Relaxed structures from a DFT study of interstitial Cu at the antiphase boundary on (110) in SiC (F-43m)

They can include metastable forms and reference structures, such as a clean host or a free molecule. Learned potentials proposed many of the starting structures, and made any amorphous part.

A guest at one site (C176CuSi176, charge +1), relaxed in r2SCAN:
353
Lattice="6.1609 -8.7129 0 6.1609 8.7129 0 0 0 34.0665" pbc="T T T"
Si 4.621 -6.316 0.647
Si 7.703 -6.314 0.631
Si 1.542 -1.961 0.647
Si 4.622 -1.96 0.646
Si 10.783 -1.96 0.646
C 3.081 -0.872 0.65
Si 4.624 2.397 0.647
C 6.163 7.841 0.65
C 6.162 -5.227 0.658
Si 7.703 -1.96 0.65
C 6.162 -0.872 0.665
C 9.244 -0.872 0.665
Si 7.703 2.394 0.654
C 3.083 3.486 0.658
C 6.164 3.485 0.665
C 9.242 3.485 0.665
Si 6.161 -8.488 2.17
Si 3.08 -4.135 2.2
Si 6.159 -4.129 2.189
Si 9.246 -4.129 2.189
C 4.621 -3.049 2.184
C 7.703 -3.047 2.189
Si 3.083 0.225 2.17
Si 6.164 0.217 2.203
Si 9.241 0.217 2.203
C 1.542 1.312 2.166
C 4.623 1.308 2.188
C 7.703 1.306 2.196
C 10.782 1.308 2.188
Si 6.165 4.578 2.2
C 4.624 5.664 2.184
C 7.703 5.668 2.193
Si 4.613 -6.301 3.704
Si 7.703 -6.273 3.658
C 6.154 -5.214 3.746
Si 1.542 -1.968 3.724
Si 4.634 -1.975 3.714
Si 7.703 -1.967 3.723
Si 10.771 -1.975 3.714
C 3.092 -0.887 3.722
Si 4.632 2.412 3.704
Si 7.703 2.393 3.724
C 3.091 3.498 3.746
C 6.153 7.826 3.722
C 6.164 -0.877 3.765
C 9.242 -0.877 3.765
C 6.167 3.486 3.759
C 9.238 3.486 3.759
C 1.542 1.386 5.139
Si 6.066 -8.46 5.174
C 4.619 -3.054 5.244
C 7.703 -3.058 5.246
Si 3.179 0.253 5.174
C 4.66 1.326 5.232
C 7.703 1.305 5.246
C 10.745 1.326 5.232
C 7.703 5.639 5.24
C 4.626 5.658 5.244
Si 3.089 -4.153 5.319
Si 6.161 -4.135 5.31
Si 9.244 -4.135 5.31
Si 6.181 0.213 5.318
Si 9.225 0.213 5.318
Si 6.156 4.56 5.319
Cu 1.542 0.148 6.628
Si 4.623 -6.345 6.788
Si 7.703 -6.268 6.761
Si 1.542 -2.13 6.824
Si 4.653 -1.999 6.783
Si 7.703 -1.984 6.779
Si 10.752 -1.999 6.783
Si 4.621 2.367 6.788
Si 7.703 2.37 6.784
C 6.154 -5.236 6.912
C 6.168 -0.883 6.905
C 9.237 -0.883 6.905
C 3.091 3.477 6.912
C 6.16 3.463 6.915
C 9.246 3.463 6.915
C 3.117 -0.964 6.996
C 6.127 7.749 6.996
C 6.165 -4.561 8.409
C 6.165 -0.208 8.399
C 9.241 -0.208 8.399
C 6.151 4.136 8.412
C 9.255 4.136 8.412
C 3.08 4.152 8.409
Si 4.627 -3.471 8.544
Si 7.703 -3.462 8.538
C 3.106 -0.229 8.489
Si 4.627 0.883 8.549
Si 7.703 0.888 8.535
Si 10.778 0.883 8.549
Si 4.618 5.242 8.544
C 6.139 8.483 8.489
Si 7.703 5.193 8.587
Si 1.542 0.885 8.689
Si 6.15 -5.648 10.005
Si 3.091 -1.33 10.039
Si 6.163 -1.308 9.992
Si 9.242 -1.308 9.992
Si 6.159 3.042 10
Si 9.247 3.042 10
Si 3.094 3.065 10.005
Si 6.154 7.383 10.039
C 4.629 -2.4 10.072
C 7.703 -2.389 10.061
C 1.542 2.004 10.115
C 4.619 1.965 10.067
C 7.703 1.965 10.06
C 10.786 1.965 10.067
C 4.616 6.313 10.072
C 7.703 6.312 10.078
C 6.162 -4.564 11.55
C 6.162 -0.211 11.539
C 9.244 -0.211 11.539
C 3.082 4.149 11.55
C 6.161 4.141 11.545
C 9.244 4.141 11.545
Si 4.623 -3.484 11.592
Si 7.703 -3.477 11.584
C 3.08 -0.212 11.562
Si 1.542 0.874 11.617
Si 4.622 0.874 11.588
Si 7.703 0.875 11.581
Si 10.784 0.874 11.588
Si 4.621 5.229 11.592
Si 7.703 5.223 11.597
C 6.165 8.501 11.562
Si 6.162 -5.659 13.106
C 4.622 -2.39 13.114
C 7.703 -2.389 13.11
Si 3.081 -1.306 13.115
Si 6.162 -1.303 13.099
Si 9.244 -1.303 13.099
C 1.542 1.968 13.126
C 4.621 1.965 13.113
C 7.703 1.963 13.109
C 10.784 1.965 13.113
Si 6.162 3.05 13.103
Si 3.083 3.054 13.106
Si 9.243 3.05 13.103
C 4.623 6.322 13.114
C 7.703 6.319 13.118
Si 6.163 7.407 13.115
C 6.162 -4.566 14.639
Si 7.703 -3.477 14.649
C 3.081 -0.211 14.646
C 6.162 -0.211 14.636
C 9.243 -0.211 14.636
Si 7.703 0.877 14.648
C 3.082 4.147 14.639
C 6.162 4.144 14.638
C 9.243 4.144 14.638
C 6.163 8.502 14.646
Si 4.622 -3.479 14.652
Si 1.542 0.878 14.661
Si 4.622 0.878 14.652
Si 10.783 0.878 14.652
Si 4.623 5.234 14.652
Si 7.703 5.232 14.655
Si 6.162 -5.656 16.187
C 4.622 -2.388 16.181
C 7.703 -2.388 16.179
Si 3.082 -1.301 16.19
Si 6.162 -1.3 16.184
Si 9.243 -1.3 16.184
C 1.542 1.97 16.185
C 4.622 1.968 16.18
C 7.703 1.967 16.179
C 10.784 1.968 16.18
Si 3.082 3.057 16.187
Si 6.162 3.055 16.185
Si 9.243 3.055 16.185
C 4.622 6.324 16.181
C 7.703 6.323 16.183
Si 6.163 7.411 16.19
C 6.163 -4.564 17.723
Si 4.622 -3.476 17.72
Si 7.703 -3.475 17.719
C 3.082 -0.208 17.725
C 6.162 -0.208 17.721
C 9.243 -0.208 17.721
Si 1.542 0.881 17.723
Si 4.622 0.88 17.72
Si 7.703 0.88 17.718
Si 10.783 0.88 17.72
C 3.082 4.149 17.723
C 6.162 4.148 17.722
C 9.243 4.148 17.722
Si 4.622 5.237 17.72
Si 7.703 5.236 17.721
C 6.163 8.505 17.725
C 4.622 -2.386 19.247
C 7.703 -2.385 19.246
C 1.542 1.971 19.249
C 4.622 1.971 19.247
C 7.703 1.97 19.246
C 10.783 1.971 19.247
C 4.622 6.327 19.247
C 7.703 6.327 19.248
Si 6.163 -5.655 19.267
Si 3.082 -1.299 19.268
Si 6.162 -1.299 19.266
Si 9.243 -1.299 19.266
Si 3.082 3.058 19.267
Si 6.162 3.057 19.267
Si 9.243 3.057 19.267
Si 6.163 7.414 19.268
C 6.163 -4.56 20.814
Si 4.622 -3.474 20.78
Si 7.703 -3.474 20.78
C 3.082 -0.204 20.815
C 6.162 -0.204 20.813
C 9.243 -0.204 20.813
Si 1.542 0.882 20.781
Si 4.622 0.882 20.78
Si 7.703 0.882 20.779
Si 10.783 0.882 20.78
C 3.082 4.153 20.814
C 6.162 4.152 20.814
C 9.243 4.152 20.814
Si 4.622 5.239 20.78
Si 7.703 5.238 20.78
C 6.163 8.509 20.815
C 4.622 -2.38 22.289
C 7.703 -2.38 22.288
C 1.542 1.976 22.289
C 4.622 1.976 22.289
C 7.703 1.976 22.289
C 10.783 1.976 22.289
C 4.622 6.333 22.289
C 7.703 6.332 22.289
Si 6.163 -5.656 22.364
Si 3.082 -1.3 22.365
Si 6.162 -1.3 22.364
Si 9.243 -1.3 22.364
Si 3.082 3.057 22.364
Si 6.162 3.057 22.364
Si 9.243 3.057 22.364
Si 6.163 7.413 22.365
Si 4.622 -3.462 23.811
Si 7.703 -3.461 23.811
Si 1.542 0.895 23.811
Si 4.622 0.895 23.811
Si 7.703 0.895 23.811
Si 10.783 0.895 23.811
Si 4.622 5.251 23.811
Si 7.703 5.251 23.811
C 6.163 -4.554 23.941
C 3.082 -0.198 23.941
C 6.162 -0.198 23.941
C 9.243 -0.198 23.941
C 3.082 4.159 23.941
C 6.163 4.159 23.941
C 9.243 4.159 23.941
C 6.163 8.515 23.941
C 6.162 -5.24 25.425
C 3.082 -0.884 25.425
C 6.162 -0.884 25.425
C 9.243 -0.884 25.425
C 3.082 3.473 25.425
C 6.162 3.472 25.425
C 9.243 3.472 25.425
C 6.162 7.829 25.425
Si 4.622 -6.333 25.553
Si 7.703 -6.333 25.553
Si 1.542 -1.977 25.554
Si 4.622 -1.977 25.553
Si 7.703 -1.977 25.553
Si 10.783 -1.977 25.553
Si 4.622 2.38 25.553
Si 7.703 2.379 25.554
Si 6.163 -8.495 26.999
Si 3.082 -4.139 27
Si 6.162 -4.138 26.999
Si 9.243 -4.138 26.999
Si 3.082 0.218 26.999
Si 6.162 0.218 27
Si 9.243 0.218 27
Si 6.162 4.574 27
C 4.622 -3.058 27.077
C 7.703 -3.058 27.077
C 1.542 1.298 27.076
C 4.622 1.298 27.077
C 7.703 1.298 27.078
C 10.783 1.298 27.077
C 4.622 5.655 27.077
C 7.703 5.654 27.077
Si 4.622 -6.32 28.584
Si 7.703 -6.32 28.582
C 6.162 -5.234 28.551
Si 1.542 -1.964 28.584
Si 4.622 -1.964 28.584
Si 7.703 -1.964 28.585
Si 10.783 -1.964 28.584
C 3.082 -0.878 28.551
C 6.162 -0.878 28.553
C 9.243 -0.878 28.553
Si 4.622 2.393 28.584
Si 7.703 2.392 28.586
C 3.082 3.479 28.551
C 6.162 3.478 28.553
C 9.243 3.478 28.553
C 6.163 7.834 28.551
Si 6.163 -8.496 30.095
Si 3.082 -4.14 30.098
Si 6.162 -4.139 30.096
Si 9.243 -4.139 30.096
C 4.622 -3.053 30.119
C 7.703 -3.052 30.119
Si 3.082 0.217 30.095
Si 6.162 0.217 30.098
Si 9.243 0.217 30.098
C 1.542 1.304 30.115
C 4.622 1.304 30.119
C 7.703 1.304 30.121
C 10.783 1.304 30.119
Si 6.162 4.573 30.098
C 4.622 5.66 30.119
C 7.703 5.66 30.119
Si 4.622 -6.318 31.645
Si 7.703 -6.317 31.639
C 6.162 -5.23 31.642
Si 1.542 -1.963 31.645
Si 4.622 -1.963 31.644
Si 7.703 -1.962 31.646
Si 10.783 -1.963 31.644
C 3.082 -0.875 31.64
C 6.162 -0.874 31.646
C 9.243 -0.874 31.646
Si 4.622 2.394 31.645
Si 7.703 2.393 31.648
C 3.082 3.483 31.642
C 6.163 3.482 31.645
C 9.243 3.482 31.645
C 6.163 7.838 31.64
Si 6.163 -8.494 33.171
Si 3.082 -4.139 33.181
Si 6.162 -4.137 33.177
Si 9.243 -4.137 33.177
C 4.622 -3.05 33.186
C 7.703 -3.05 33.187
Si 3.082 0.219 33.171
Si 6.163 0.218 33.182
Si 9.243 0.218 33.182
C 1.542 1.307 33.175
C 4.622 1.306 33.186
C 7.703 1.306 33.19
C 10.783 1.306 33.186
Si 6.163 4.574 33.181
C 4.623 5.662 33.186
C 7.703 5.661 33.187

A guest at one site (C176CuSi176, charge +1), relaxed in r2SCAN:
353
Lattice="6.1609 -8.7129 0 6.1609 8.7129 0 0 0 34.0665" pbc="T T T"
Si 4.61 -6.341 0.648
C 6.155 -5.253 0.641
Si 4.615 -1.965 0.643
Si 7.701 -1.951 0.621
Si 10.787 -1.965 0.643
Si 4.631 2.372 0.648
C 3.086 3.46 0.641
Si 7.701 -6.336 0.65
Si 1.54 -1.976 0.655
C 3.079 -0.884 0.662
C 6.157 -0.878 0.659
C 9.245 -0.878 0.659
Si 7.701 2.381 0.656
C 6.162 3.472 0.669
C 9.241 3.472 0.669
C 6.162 7.829 0.662
Si 6.077 -4.147 2.123
Si 9.325 -4.147 2.123
C 7.701 -3.009 2.138
Si 6.151 -8.52 2.206
Si 3.066 -4.155 2.213
C 4.595 -3.046 2.192
Si 3.09 0.193 2.206
Si 6.159 0.212 2.199
Si 9.243 0.212 2.199
C 1.54 1.27 2.18
C 4.622 1.292 2.193
C 7.701 1.294 2.198
C 10.78 1.292 2.193
Si 6.176 4.558 2.213
C 4.646 5.666 2.192
C 7.701 5.654 2.2
Si 7.701 -6.458 3.74
Si 4.59 -6.354 3.737
Cu 7.701 -4.165 3.736
Si 1.54 -1.975 3.737
Si 4.616 -1.971 3.737
Si 10.786 -1.971 3.737
Si 7.701 -1.857 3.739
Si 4.651 2.359 3.737
Si 7.701 2.378 3.737
C 6.099 -5.295 3.784
C 3.081 -0.885 3.773
C 6.142 -0.863 3.773
C 9.26 -0.863 3.773
C 3.142 3.418 3.784
C 6.168 3.469 3.772
C 9.234 3.469 3.772
C 6.161 7.827 3.773
Si 6.151 -8.519 5.342
Si 3.067 -4.151 5.331
C 4.599 -3.051 5.26
C 7.701 -3.015 5.324
Si 3.091 0.194 5.342
Si 6.159 0.216 5.345
Si 9.243 0.216 5.345
C 1.54 1.263 5.282
C 4.622 1.288 5.261
C 7.701 1.292 5.256
C 10.78 1.288 5.261
Si 6.174 4.562 5.331
C 4.643 5.662 5.26
C 7.701 5.652 5.254
Si 6.083 -4.146 5.423
Si 9.319 -4.146 5.423
Si 4.609 -6.352 6.795
Si 7.701 -6.346 6.797
Si 1.54 -1.988 6.79
Si 4.618 -1.979 6.801
Si 7.701 -1.961 6.831
Si 10.784 -1.979 6.801
Si 4.632 2.361 6.795
Si 7.701 2.371 6.788
C 6.154 -5.258 6.945
C 3.08 -0.893 6.922
C 6.158 -0.883 6.922
C 9.244 -0.883 6.922
C 3.087 3.455 6.945
C 6.162 3.468 6.912
C 9.24 3.468 6.912
C 6.161 7.82 6.922
C 6.161 -4.561 8.419
C 3.08 -0.201 8.404
C 6.161 -0.199 8.41
C 9.241 -0.199 8.41
C 3.08 4.152 8.419
C 6.161 4.154 8.4
C 9.242 4.154 8.4
C 6.161 8.512 8.404
Si 4.62 -3.468 8.544
Si 1.54 0.89 8.544
Si 4.622 0.889 8.545
Si 7.701 0.895 8.542
Si 10.781 0.889 8.545
Si 4.621 5.245 8.544
Si 7.701 5.246 8.537
Si 7.701 -3.466 8.555
Si 6.161 -5.661 9.999
Si 3.08 -1.302 9.99
Si 6.161 -1.302 9.994
Si 9.241 -1.302 9.994
Si 3.08 3.052 9.999
Si 6.161 3.055 9.989
Si 9.241 3.055 9.989
Si 6.162 7.411 9.99
C 4.62 -2.383 10.058
C 7.701 -2.383 10.068
C 1.54 1.972 10.061
C 4.62 1.973 10.06
C 7.701 1.975 10.058
C 10.782 1.973 10.06
C 4.621 6.33 10.058
C 7.701 6.329 10.055
C 6.161 -4.561 11.539
C 3.081 -0.206 11.535
C 6.161 -0.204 11.536
C 9.241 -0.204 11.536
C 3.08 4.152 11.539
C 6.161 4.152 11.533
C 9.242 4.152 11.533
C 6.161 8.507 11.535
Si 4.62 -3.475 11.577
Si 7.701 -3.476 11.583
Si 1.54 0.88 11.578
Si 4.621 0.881 11.578
Si 7.701 0.882 11.576
Si 10.782 0.881 11.578
Si 4.621 5.238 11.577
Si 7.701 5.238 11.574
Si 6.161 -5.655 13.094
C 4.621 -2.386 13.103
C 7.701 -2.385 13.106
Si 3.081 -1.299 13.091
Si 6.161 -1.298 13.093
Si 9.241 -1.298 13.093
C 1.54 1.97 13.104
C 4.621 1.971 13.103
C 7.701 1.971 13.102
C 10.782 1.971 13.103
Si 3.081 3.057 13.094
Si 6.161 3.058 13.09
Si 9.241 3.058 13.09
C 4.621 6.327 13.103
C 7.701 6.327 13.101
Si 6.161 7.414 13.091
C 6.161 -4.563 14.63
Si 4.621 -3.474 14.64
Si 7.701 -3.474 14.642
C 3.081 -0.207 14.628
C 6.161 -0.206 14.629
C 9.241 -0.206 14.629
Si 1.54 0.882 14.64
Si 4.621 0.882 14.64
Si 7.701 0.882 14.639
Si 10.782 0.882 14.64
C 3.08 4.15 14.63
C 6.161 4.15 14.628
C 9.242 4.15 14.628
Si 4.621 5.238 14.64
Si 7.701 5.238 14.639
C 6.161 8.506 14.628
Si 6.161 -5.654 16.175
C 4.621 -2.385 16.171
C 7.701 -2.385 16.172
Si 3.081 -1.298 16.174
Si 6.161 -1.297 16.175
Si 9.241 -1.297 16.175
C 1.54 1.971 16.171
C 4.621 1.971 16.171
C 7.701 1.971 16.171
C 10.782 1.971 16.171
Si 3.08 3.059 16.175
Si 6.161 3.059 16.174
Si 9.241 3.059 16.174
C 4.621 6.328 16.171
C 7.701 6.327 16.17
Si 6.161 7.415 16.174
C 6.161 -4.563 17.714
Si 4.621 -3.474 17.709
Si 7.701 -3.474 17.709
C 3.081 -0.207 17.713
C 6.161 -0.206 17.714
C 9.241 -0.206 17.714
Si 1.54 0.882 17.709
Si 4.621 0.882 17.709
Si 7.701 0.882 17.709
Si 10.782 0.882 17.709
C 3.08 4.15 17.714
C 6.161 4.15 17.713
C 9.241 4.15 17.713
Si 4.621 5.239 17.709
Si 7.701 5.239 17.708
C 6.161 8.506 17.713
C 4.621 -2.385 19.239
C 7.701 -2.385 19.24
C 1.54 1.971 19.239
C 4.621 1.971 19.239
C 7.701 1.971 19.239
C 10.782 1.971 19.239
C 4.621 6.328 19.239
C 7.701 6.327 19.239
Si 6.161 -5.655 19.257
Si 3.081 -1.298 19.257
Si 6.161 -1.298 19.257
Si 9.241 -1.298 19.257
Si 3.08 3.058 19.257
Si 6.161 3.058 19.257
Si 9.241 3.058 19.257
Si 6.161 7.414 19.257
C 6.161 -4.561 20.807
Si 4.621 -3.475 20.771
Si 7.701 -3.475 20.771
C 3.081 -0.205 20.807
C 6.161 -0.204 20.807
C 9.241 -0.204 20.807
Si 1.54 0.881 20.771
Si 4.621 0.882 20.771
Si 7.701 0.882 20.771
Si 10.782 0.882 20.771
C 3.08 4.152 20.807
C 6.161 4.152 20.807
C 9.241 4.152 20.807
Si 4.621 5.238 20.771
Si 7.701 5.238 20.771
C 6.161 8.508 20.807
C 4.621 -2.382 22.283
C 7.701 -2.382 22.282
C 1.54 1.974 22.283
C 4.621 1.974 22.282
C 7.701 1.974 22.283
C 10.782 1.974 22.282
C 4.621 6.331 22.283
C 7.701 6.331 22.283
Si 6.161 -5.658 22.356
Si 3.081 -1.302 22.356
Si 6.161 -1.301 22.356
Si 9.241 -1.301 22.356
Si 3.08 3.055 22.356
Si 6.161 3.055 22.356
Si 9.241 3.055 22.356
Si 6.161 7.411 22.356
Si 4.621 -3.465 23.803
Si 7.701 -3.465 23.803
Si 1.54 0.892 23.803
Si 4.621 0.892 23.803
Si 7.701 0.892 23.803
Si 10.782 0.892 23.803
Si 4.621 5.248 23.803
Si 7.701 5.248 23.804
C 6.161 -4.557 23.935
C 3.081 -0.201 23.936
C 6.161 -0.201 23.935
C 9.241 -0.201 23.935
C 3.08 4.156 23.935
C 6.161 4.156 23.936
C 9.241 4.156 23.936
C 6.161 8.512 23.936
C 6.161 -5.245 25.419
C 3.08 -0.888 25.42
C 6.161 -0.888 25.42
C 9.241 -0.888 25.42
C 3.081 3.468 25.419
C 6.161 3.468 25.42
C 9.241 3.468 25.42
C 6.161 7.824 25.42
Si 4.621 -6.338 25.547
Si 7.701 -6.338 25.547
Si 1.54 -1.982 25.548
Si 4.621 -1.982 25.547
Si 7.701 -1.981 25.546
Si 10.782 -1.982 25.547
Si 4.621 2.375 25.547
Si 7.701 2.375 25.547
Si 6.161 -8.501 26.994
Si 3.08 -4.144 26.995
Si 6.161 -4.144 26.993
Si 9.241 -4.144 26.993
Si 3.081 0.212 26.994
Si 6.161 0.212 26.994
Si 9.241 0.212 26.994
Si 6.161 4.568 26.995
C 4.621 -3.064 27.073
C 7.701 -3.064 27.071
C 1.54 1.292 27.073
C 4.621 1.292 27.073
C 7.701 1.293 27.074
C 10.782 1.292 27.073
C 4.621 5.649 27.073
C 7.701 5.649 27.074
C 6.161 -5.242 28.547
C 3.08 -0.885 28.55
C 6.161 -0.885 28.548
C 9.241 -0.885 28.548
C 3.08 3.471 28.547
C 6.161 7.828 28.55
Si 4.621 -6.328 28.579
Si 7.701 -6.328 28.579
Si 1.54 -1.971 28.581
Si 4.621 -1.971 28.58
Si 7.701 -1.971 28.577
Si 10.782 -1.971 28.58
Si 4.621 2.385 28.579
Si 7.701 2.386 28.581
C 6.161 3.472 28.55
C 9.241 3.472 28.55
Si 6.161 -8.505 30.094
Si 3.08 -4.148 30.096
Si 6.161 -4.148 30.089
Si 9.242 -4.148 30.089
C 4.621 -3.061 30.117
C 7.701 -3.061 30.112
Si 3.08 0.208 30.094
Si 6.161 0.209 30.093
Si 9.241 0.209 30.093
C 1.54 1.295 30.117
C 4.621 1.295 30.116
C 7.701 1.296 30.118
C 10.782 1.295 30.116
Si 6.161 4.565 30.096
C 4.621 5.652 30.117
C 7.701 5.652 30.119
Si 4.62 -6.329 31.642
Si 7.701 -6.329 31.641
C 6.161 -5.241 31.636
Si 1.54 -1.974 31.646
Si 4.62 -1.972 31.642
Si 7.701 -1.971 31.634
Si 10.782 -1.972 31.642
C 3.08 -0.884 31.644
C 6.161 -0.883 31.641
C 9.241 -0.883 31.641
Si 4.621 2.384 31.642
Si 7.701 2.385 31.645
C 3.08 3.472 31.636
C 6.161 3.473 31.645
C 9.242 3.473 31.645
C 6.161 7.829 31.644
Si 6.161 -8.506 33.179
Si 3.079 -4.151 33.183
Si 6.16 -4.147 33.162
Si 9.242 -4.147 33.162
C 4.621 -3.062 33.187
C 7.701 -3.06 33.176
Si 3.08 0.207 33.179
Si 6.16 0.21 33.174
Si 9.242 0.21 33.174
C 1.54 1.296 33.187
C 4.621 1.294 33.183
C 7.701 1.296 33.188
C 10.781 1.294 33.183
Si 6.162 4.562 33.183
C 4.621 5.651 33.187
C 7.701 5.651 33.191
